Relaxed surfaces of LiGa2AsSe2 (I-4m2)

Miller indices refer to the conventional cell with roughly a = 4.0 Å, c = 17.4 Å. A slab's termination, or an adsorbate's site, needn't be the most stable one. Unless it was free, the lattice is the bulk crystal's, which may come from another functional.

A (001) slab (4 As, 8 Ga, 4 Li and 8 Se atoms), relaxed in r2SCAN+rVV10:
24
Lattice="5.5806 0 0 0 5.5806 0 0 0 31.572" pbc="T T F"
Li 0 0 7.629
Se 4.05 1.531 8.551
Se 1.531 4.05 8.551
Ga 2.79 0 9.99
Ga 0 2.79 9.99
As 1.382 1.382 11.408
As 4.198 4.198 11.408
Ga 0 0 12.841
Ga 2.79 2.79 12.804
Se 4.178 1.402 14.252
Se 1.402 4.178 14.252
Li 2.79 0 15.786
Li 0 2.79 15.786
Se 1.388 1.388 17.32
Se 4.193 4.193 17.32
Ga 2.79 2.79 18.731
Ga 0 0 18.768
As 4.173 1.408 20.164
As 1.408 4.173 20.164
Ga 2.79 0 21.582
Ga 0 2.79 21.582
Se 1.259 1.259 23.021
Se 4.321 4.321 23.021
Li 2.79 2.79 23.943

A (001) slab (2 As, 4 Ga, 2 Li and 4 Se atoms), relaxed in r2SCAN+rVV10 with the first 6 atoms held:
12
Lattice="3.9461 0 0 0 3.9461 0 0 0 30.0371" pbc="T T F"
As 0 1.973 11.408
Ga 0 0 12.822
Se 1.973 0 14.251
Li 1.973 1.973 15.786
Se 0 1.973 17.321
Ga 0 0 18.75
Li 0 0 7.131
Se 1.973 0 8.515
Ga 1.973 1.973 10.003
As 1.973 0 20.151
Ga 1.973 1.973 21.616
Se 0 1.973 23.014

A (116) slab (6 As, 12 Ga, 6 Li and 12 Se atoms), relaxed in r2SCAN+rVV10:
36
Lattice="5.5806 0 0 0 12.1136 0 0 0 24.2489" pbc="T T F"
As 1.496 2.284 6.807
Se 1.145 6.16 6.787
Se 1.578 10.455 7.058
Li 0.134 8.354 7.229
Ga 0.231 4.21 7.531
Ga 0.393 0.338 7.59
Li 2.605 6.388 8.814
Ga 2.689 2.254 8.969
Se 4.007 4.289 9.096
Se 4.153 8.398 9.15
As 4.152 0.293 9.159
Ga 2.798 10.386 9.153
Se 1.352 2.334 11.036
Li 5.502 4.402 11.137
Se 1.364 6.472 11.079
Ga 5.553 8.465 11.149
As 1.355 10.473 11.12
Ga 5.531 0.36 11.173
Li 2.712 2.472 13.112
Ga 2.741 6.514 13.076
As 4.145 8.514 13.129
Ga 2.762 10.522 13.1
Se 4.154 0.402 13.17
Se 4.143 4.54 13.213
As 1.361 6.58 15.09
Ga 0.008 8.601 15.096
Se 1.363 10.589 15.099
Se 1.217 2.585 15.153
Ga 5.479 4.62 15.28
Li 5.395 0.485 15.435
Ga 3.022 2.663 16.718
Ga 3.183 6.536 16.659
Li 2.924 10.633 17.019
Se 4.368 8.532 17.191
As 4.287 4.589 17.441
Se 3.935 0.713 17.462

A (100) slab (6 As, 12 Ga, 6 Li and 12 Se atoms), relaxed in r2SCAN+rVV10:
36
Lattice="3.9461 0 0 0 17.512 0 0 0 23.9252" pbc="T T F"
As 1.973 4.452 6.714
Se 1.973 10.423 6.713
Se 1.973 15.755 6.898
Li 0 17.134 7.185
Ga 0 5.552 7.53
Ga 0 11.556 7.503
Se 0 1.633 8.799
Ga 1.973 3.08 8.763
Li 1.973 8.843 8.896
Ga 1.973 14.661 8.906
Se 0 7.34 9.11
As 0 13.218 9.173
Li 0 0.086 10.855
As 1.973 4.404 10.865
Se 1.973 16.024 10.944
Se 1.973 10.286 10.99
Ga 0 5.834 11.06
Ga 0 11.729 11.108
Ga 1.973 2.973 12.817
Se 0 1.53 12.935
Ga 1.973 14.59 12.865
Se 0 7.268 12.981
Li 1.973 8.842 13.071
As 0 13.16 13.061
As 1.973 4.462 14.752
Se 1.973 16.096 14.815
Li 0 0.087 15.029
Ga 0 5.905 15.02
Se 1.973 10.389 15.126
Ga 0 11.836 15.162
Ga 1.973 2.8 16.422
Ga 1.973 14.308 16.395
Li 1.973 8.378 16.74
Se 0 6.999 17.027
Se 0 1.667 17.212
As 0 13.208 17.211

A (101) slab (4 As, 8 Ga, 4 Li and 8 Se atoms), relaxed in r2SCAN+rVV10 with the first 8 atoms held:
24
Lattice="3.9461 0 0 -1.973 8.9755 0 0 0 28.4692" pbc="T T F"
Se 0 5.743 12.13
Li 1.973 7.241 12.467
As 1.973 2.536 13.429
Ga 0 3.915 13.74
Se 1.973 8.304 14.729
Ga 1.973 0.723 15.043
Se 0 4.876 15.979
Li 1.973 6.373 16.316
Se 0 1.21 6.716
Ga 1.973 2.133 7.699
Se 0 6.556 8.168
Li 1.973 7.95 8.476
As 1.973 3.474 9.659
Ga 0 4.938 9.778
Se 0 0.193 10.813
Ga 1.973 1.571 11.177
As 1.973 1.629 17.316
Ga 0 3.031 17.49
Se 1.973 7.457 18.681
Ga 0 8.869 19.04
Se 0 4.01 19.791
Li 1.973 5.418 20.04
Ga 0 1.903 20.896
As 1.973 0.638 21.403
